Relaxed surfaces of Ru2OsMgSi4 (P-1)

Miller indices refer to the conventional cell with roughly a = 4.6 Å, b = 6.6 Å, c = 8.1 Å, alpha = 103.1°, beta = 106.6°, gamma = 100.1°. A slab's termination, or an adsorbate's site, needn't be the most stable one. Unless it was free, the lattice is the bulk crystal's, which may come from another functional.

A (010) slab (4 Mg, 4 Os, 8 Ru and 16 Si atoms), relaxed in r2SCAN+rVV10:
32
Lattice="4.5993 0 0 -2.2785 7.7866 0 0 0 25.7939" pbc="T T F"
Si 1.04 1.73 7.367
Si 2.371 4.149 7.385
Mg 1.145 7.028 7.452
Os 3.341 1.942 7.75
Ru 0.061 4.517 8.104
Si -1.118 6.056 9.35
Si 2.283 1.082 9.747
Si 0.033 2.719 9.707
Ru 2.314 3.681 9.777
Ru -0.003 0.183 9.906
Si 1.168 5.713 10
Ru 0.105 7.124 11.559
Os 3.651 2.095 11.8
Si 1.327 2.996 11.861
Mg -1.166 4.858 11.926
Si -2.209 7.733 12.323
Si 1.066 5.908 13.471
Mg 2.302 0.997 13.868
Si -0.191 2.859 13.933
Os 2.084 3.759 13.994
Ru -1.247 6.517 14.235
Si -0.032 0.142 15.794
Ru 1.139 5.672 15.888
Ru 3.421 2.174 16.017
Si -1.147 4.773 16.046
Si 1.103 3.135 16.087
Si -0.025 7.586 16.444
Ru 1.075 1.337 17.69
Os 2.395 3.913 18.044
Mg 2.312 6.614 18.342
Si 3.365 1.706 18.408
Si 0.096 4.124 18.427

A (011) slab (6 Mg, 6 Os, 12 Ru and 24 Si atoms), relaxed in r2SCAN+rVV10:
48
Lattice="4.5993 0 0 1.1663 11.573 0 0 0 26.4481" pbc="T T F"
Mg 3.707 8.744 7.254
Si 2.275 4.338 7.579
Si 1.141 10.537 7.927
Ru 4.574 3.638 8.079
Si 1.083 1.63 8.205
Si 1.244 6.848 8.175
Ru 3.416 11.25 8.348
Os 3.571 6.25 8.502
Si 3.383 1.768 9.154
Os 2.031 8.812 9.445
Ru 2.428 3.859 9.942
Si 4.351 8.057 9.912
Si 4.69 4.737 10.15
Ru 5.68 11.436 10.181
Si 3.417 10.679 10.61
Mg 2.308 6.461 10.826
Mg 1.061 2.049 11.237
Si 1.085 9.409 11.617
Si 3.371 3.784 12.122
Ru 3.407 8.617 12.12
Si 3.571 0.522 12.281
Ru 1.067 4.754 12.434
Os 2.479 11.271 12.751
Si 4.586 6.764 12.933
Si 2.273 6.767 13.515
Os 4.38 2.26 13.697
Ru 1.193 8.777 14.014
Si 2.122 1.437 14.167
Ru 3.452 4.915 14.328
Si 3.489 9.747 14.326
Si 1.175 4.123 14.831
Mg 1.199 11.482 15.211
Mg 4.552 7.071 15.622
Si 3.442 2.853 15.838
Ru 1.179 2.095 16.268
Si 2.17 8.794 16.298
Si 2.508 5.474 16.536
Ru 4.431 9.673 16.506
Os 4.828 4.72 17.004
Si 2.31 0.19 17.294
Os 3.288 7.281 17.946
Ru 3.443 2.281 18.1
Si 4.61 0.329 18.243
Si 1.016 6.684 18.273
Ru 2.286 9.894 18.369
Si 1.12 2.994 18.521
Si 4.584 9.193 18.869
Mg 3.153 4.787 19.194

A (011) slab (6 Mg, 6 Os, 12 Ru and 24 Si atoms), relaxed in r2SCAN+rVV10:
48
Lattice="4.5993 0 0 1.1663 11.573 0 0 0 26.4481" pbc="T T F"
Mg 3.696 8.741 7.25
Si 2.271 4.351 7.58
Si 1.151 10.531 7.923
Ru 4.573 3.634 8.067
Si 1.241 6.856 8.169
Si 1.1 1.643 8.285
Ru 3.426 11.244 8.346
Os 3.567 6.258 8.503
Si 3.396 1.766 9.159
Os 2.03 8.808 9.452
Ru 2.417 3.844 9.929
Si 4.351 8.051 9.922
Si 4.677 4.732 10.141
Ru 5.694 11.44 10.172
Si 3.428 10.681 10.61
Mg 2.3 6.454 10.828
Mg 1.072 2.048 11.26
Si 1.088 9.414 11.622
Si 3.37 3.784 12.116
Ru 3.41 8.618 12.122
Si 3.576 0.512 12.285
Ru 1.062 4.75 12.433
Os 2.481 11.27 12.753
Si 4.587 6.762 12.93
Si 2.272 6.769 13.519
Os 4.378 2.262 13.695
Ru 1.198 8.782 14.015
Si 2.117 1.446 14.163
Ru 3.449 4.914 14.326
Si 3.489 9.748 14.332
Si 1.173 4.117 14.826
Mg 1.188 11.483 15.188
Mg 4.559 7.077 15.62
Si 3.432 2.85 15.838
Ru 1.166 2.091 16.276
Si 2.182 8.8 16.307
Si 2.508 5.481 16.526
Ru 4.442 9.688 16.519
Os 4.83 4.723 16.996
Si 2.297 0.193 17.29
Os 3.293 7.274 17.945
Ru 3.434 2.288 18.102
Si 4.593 0.316 18.163
Si 1.019 6.675 18.279
Ru 2.286 9.898 18.381
Si 1.109 3.001 18.525
Si 4.589 9.181 18.868
Mg 3.163 4.791 19.199

A (10-1) slab (6 Mg, 6 Os, 12 Ru and 24 Si atoms), relaxed in r2SCAN+rVV10:
48
Lattice="6.6516 0 0 -2.68 7.6577 0 0 0 26.439" pbc="T T F"
Ru 1.163 2.722 7.378
Si -0.068 6.875 7.409
Si 0.068 0.53 7.54
Si -0.681 3.974 7.525
Mg 3.84 2.002 7.713
Si 2.347 4.747 7.963
Ru 4.631 5.746 8.202
Os 2.039 7.14 8.433
Os 1.911 0.602 9.322
Ru -0.631 1.907 9.479
Si 1.628 2.991 9.664
Si 4.934 3.928 9.823
Mg 0.238 5.807 9.912
Si 3.89 7.178 10.158
Si 4.05 0.834 10.364
Ru 2.898 4.951 10.426
Ru 0.293 3.832 11.614
Si 1.815 0.273 11.701
Si 5.936 1.596 11.879
Si 4.876 4.833 12.06
Mg 2.946 2.974 12.179
Si 1.568 5.784 12.412
Ru 3.79 6.846 12.611
Os 3.947 0.512 12.795
Os 1.108 1.666 13.644
Ru 5.236 2.99 13.828
Si 0.807 4.052 14.027
Mg -0.57 6.862 14.26
Si 4.151 5.003 14.379
Si 5.771 0.582 14.56
Si 3.24 1.906 14.738
Ru 2.082 6.004 14.825
Ru -0.523 4.885 16.013
Si 1.005 1.345 16.075
Si 5.137 2.658 16.281
Mg 2.137 4.029 16.527
Si 4.092 5.908 16.616
Si 0.748 6.845 16.775
Ru 5.686 0.271 16.96
Os 3.145 1.577 17.117
Os 0.336 2.696 18.006
Ru 4.396 4.09 18.237
Si 0.028 5.089 18.476
Mg 1.215 0.176 18.726
Si 4.987 1.648 18.899
Si 3.056 5.862 18.914
Si 2.443 2.961 19.03
Ru 1.212 7.114 19.061

A (10-2) slab (6 Mg, 6 Os, 12 Ru and 24 Si atoms), relaxed in r2SCAN+rVV10:
48
Lattice="6.6516 0 0 3.1734 9.7896 0 0 0 24.8128" pbc="T T F"
Mg 3.781 1.63 7.342
Si 3.198 9.674 7.722
Si 5.764 8.358 8.117
Si 4.972 3.94 8.169
Ru 2.944 5.018 8.327
Si 1.672 3.081 8.542
Ru 6.046 1.985 8.736
Os 7.825 9.157 8.899
Os 1.931 0.748 9.109
Ru 3.779 7.848 9.26
Si 4.939 5.855 9.478
Si 8.166 6.78 9.465
Ru 6.932 4.682 9.733
Si 4.052 1.426 10.024
Si 6.56 0.149 10.384
Mg 3.012 4.299 10.728
Mg 6.062 8.667 10.828
Si 5.914 2.84 10.998
Si 1.802 1.602 11.349
Si 4.158 6.947 11.596
Ru 8.734 8.071 11.606
Si 7.434 5.981 11.746
Ru 5.23 4.934 12.151
Os 3.941 2.234 12.301
Os 7.766 3.661 12.512
Ru 6.477 0.961 12.662
Si 7.446 9.704 13.067
Ru 6.146 7.614 13.207
Si 4.07 8.738 13.217
Si 3.253 4.293 13.464
Si 5.793 3.055 13.815
Mg 8.818 7.018 13.985
Mg 2.043 1.597 14.085
Si 5.146 5.746 14.429
Si 7.654 4.47 14.789
Ru 4.775 1.213 15.08
Si 0.116 0.04 15.335
Si 6.714 8.905 15.348
Ru 4.45 7.837 15.552
Os 3.124 5.148 15.704
Os 7.055 6.528 15.914
Ru 5.66 3.91 16.077
Si 3.383 2.814 16.271
Ru 2.111 0.877 16.486
Si 6.735 1.955 16.644
Si 2.464 7.327 16.696
Si 5.031 6.01 17.091
Mg 7.926 4.265 17.47

A (001) slab (4 Mg, 4 Os, 8 Ru and 16 Si atoms), relaxed in r2SCAN+rVV10 with the first 13 atoms held:
32
Lattice="4.5993 0 0 -1.1544 6.5506 0 0 0 28.9382" pbc="T T F"
Si 1.106 3.268 11.603
Ru -0.113 1.004 12.061
Si 2.194 0.063 12.424
Mg 3.418 4.862 13.011
Ru 2.258 2.333 13.402
Si -0.019 2.03 14.295
Os 2.034 6.483 14.643
Si 1.284 4.194 14.697
Os 3.617 3.89 15.55
Si -0.232 6.179 15.496
Si 2.225 1.793 15.898
Ru -0.052 1.489 16.791
Mg 2.233 5.511 17.182
Os 0.884 2.202 7.365
Si -1.104 6.548 7.533
Si 3.193 2.02 7.976
Os 1.233 6.231 8.183
Si -0.043 4.109 8.425
Ru 2.269 3.781 9.366
Mg 1.156 1.3 9.796
Si 2.328 6.058 10.313
Ru 0.032 5.124 10.708
Si 3.432 2.873 11.131
Si 0.027 3.741 17.727
Ru 2.314 2.836 18.12
Si 1.124 0.574 18.632
Si 3.402 0.998 19.048
Ru 1.006 5.152 19.489
Si 3.318 4.393 19.717
Mg 0.907 2.631 20.607
Ru 4.587 0.049 20.761
Si 2.295 0.164 21.388

A (010) slab (6 Mg, 6 Os, 12 Ru and 24 Si atoms), relaxed in r2SCAN+rVV10 with the first 20 atoms held:
48
Lattice="4.5993 0 0 -2.2785 7.7866 0 0 0 32.0471" pbc="T T F"
Mg -1.139 4.821 11.966
Si -2.224 7.737 12.331
Si 1.082 5.904 13.463
Mg 2.275 1.033 13.828
Si -0.19 2.841 13.963
Os 2.076 3.746 14
Ru -1.225 6.531 14.253
Si -0.012 0.164 15.769
Si -1.131 4.703 15.898
Ru 1.146 5.646 15.922
Ru 3.435 2.16 16.125
Si 1.113 3.103 16.149
Si -0.007 7.642 16.278
Ru 1.207 1.275 17.794
Os 2.505 4.06 18.047
Si 0.172 4.965 18.084
Mg 2.306 6.773 18.219
Si 3.499 1.902 18.584
Si 2.206 0.069 19.716
Mg 1.121 2.985 20.081
Si 1.035 1.738 7.37
Si 2.371 4.158 7.396
Mg 1.145 7.029 7.466
Os 3.334 1.944 7.755
Ru 0.061 4.516 8.118
Si -1.113 6.048 9.384
Si 0.032 2.713 9.709
Si 2.285 1.076 9.757
Ru 2.32 3.678 9.786
Ru -0.003 0.183 9.919
Si 1.172 5.708 10.013
Ru 0.1 7.114 11.57
Os 3.652 2.095 11.817
Si 1.323 2.994 11.851
Si -1.341 4.812 20.196
Os 0.929 5.711 20.23
Ru -0.118 0.692 20.477
Si 3.409 2.098 22.034
Ru -0.015 7.623 22.128
Ru 2.261 4.128 22.261
Si -0.05 5.093 22.338
Si 2.296 6.73 22.29
Si 1.095 1.758 22.663
Ru -0.079 3.29 23.929
Os 1.247 5.862 24.292
Mg 3.436 0.777 24.582
Si 2.21 3.648 24.651
Si -1.053 6.068 24.677

A (10-1) slab (10 Mg, 10 Os, 20 Ru and 40 Si atoms), relaxed in r2SCAN+rVV10 with the first 32 atoms held:
80
Lattice="6.6516 0 0 -2.68 7.6577 0 0 0 35.2321" pbc="T T F"
Os 1.113 1.663 13.649
Ru 5.239 2.987 13.835
Si 0.812 4.047 14.043
Mg -0.575 6.85 14.233
Si 4.118 4.968 14.347
Si 5.766 0.595 14.558
Si 3.237 1.884 14.764
Ru 2.092 6.019 14.832
Ru -0.515 4.906 16.003
Si 1.019 1.384 16.072
Si 5.143 2.672 16.278
Si 4.11 5.957 16.489
Mg 2.152 4.076 16.603
Si 0.765 6.878 16.792
Ru 5.67 0.28 17
Os 3.144 1.605 17.187
Os 0.315 2.752 18.046
Ru 4.441 4.076 18.232
Si 0.014 5.136 18.44
Mg 1.307 0.281 18.629
Si 3.32 6.057 18.743
Si 4.967 1.684 18.954
Si 2.439 2.973 19.161
Ru 1.294 7.108 19.229
Ru -1.314 5.995 20.4
Si 0.221 2.473 20.468
Si 4.345 3.761 20.674
Si 3.312 7.047 20.885
Mg 1.354 5.165 21
Si 2.647 0.31 21.189
Ru 4.871 1.369 21.397
Os 2.346 2.694 21.583
Ru 1.157 2.722 7.379
Si -0.071 6.876 7.408
Si 0.06 0.533 7.544
Si -0.684 3.977 7.514
Mg 3.837 1.998 7.711
Si 2.343 4.745 7.962
Ru 4.627 5.744 8.202
Os 2.035 7.139 8.436
Os 1.908 0.601 9.323
Ru -0.634 1.908 9.486
Si 1.625 2.988 9.665
Si 4.922 3.921 9.812
Mg 0.233 5.799 9.905
Si 3.886 7.179 10.155
Si 4.048 0.825 10.368
Ru 2.895 4.951 10.428
Ru 0.298 3.833 11.626
Si 1.815 0.279 11.697
Si 5.936 1.595 11.881
Si 4.884 4.842 12.043
Mg 2.951 2.97 12.179
Si 1.569 5.784 12.41
Ru 3.788 6.847 12.608
Os 3.946 0.511 12.805
Os -0.487 3.846 22.427
Ru 3.643 5.168 22.624
Si -0.79 6.23 22.822
Mg 0.508 1.386 23.053
Si 2.546 7.172 23.189
Si 4.174 2.761 23.352
Si 1.644 4.078 23.535
Ru 3.161 0.524 23.606
Ru -2.117 7.063 24.804
Si -0.589 3.531 24.864
Si 3.544 4.835 25.077
Mg 0.546 6.215 25.327
Si 5.189 0.435 25.421
Si 1.833 1.368 25.567
Ru 4.093 2.448 25.746
Os 1.551 3.756 25.909
Os -1.256 4.876 26.796
Ru 2.803 6.27 27.031
Si -1.565 7.269 27.27
Mg -0.378 2.359 27.521
Si 4.143 0.38 27.718
Si 3.398 3.823 27.688
Si 0.85 5.138 27.824
Ru 2.301 1.635 27.853
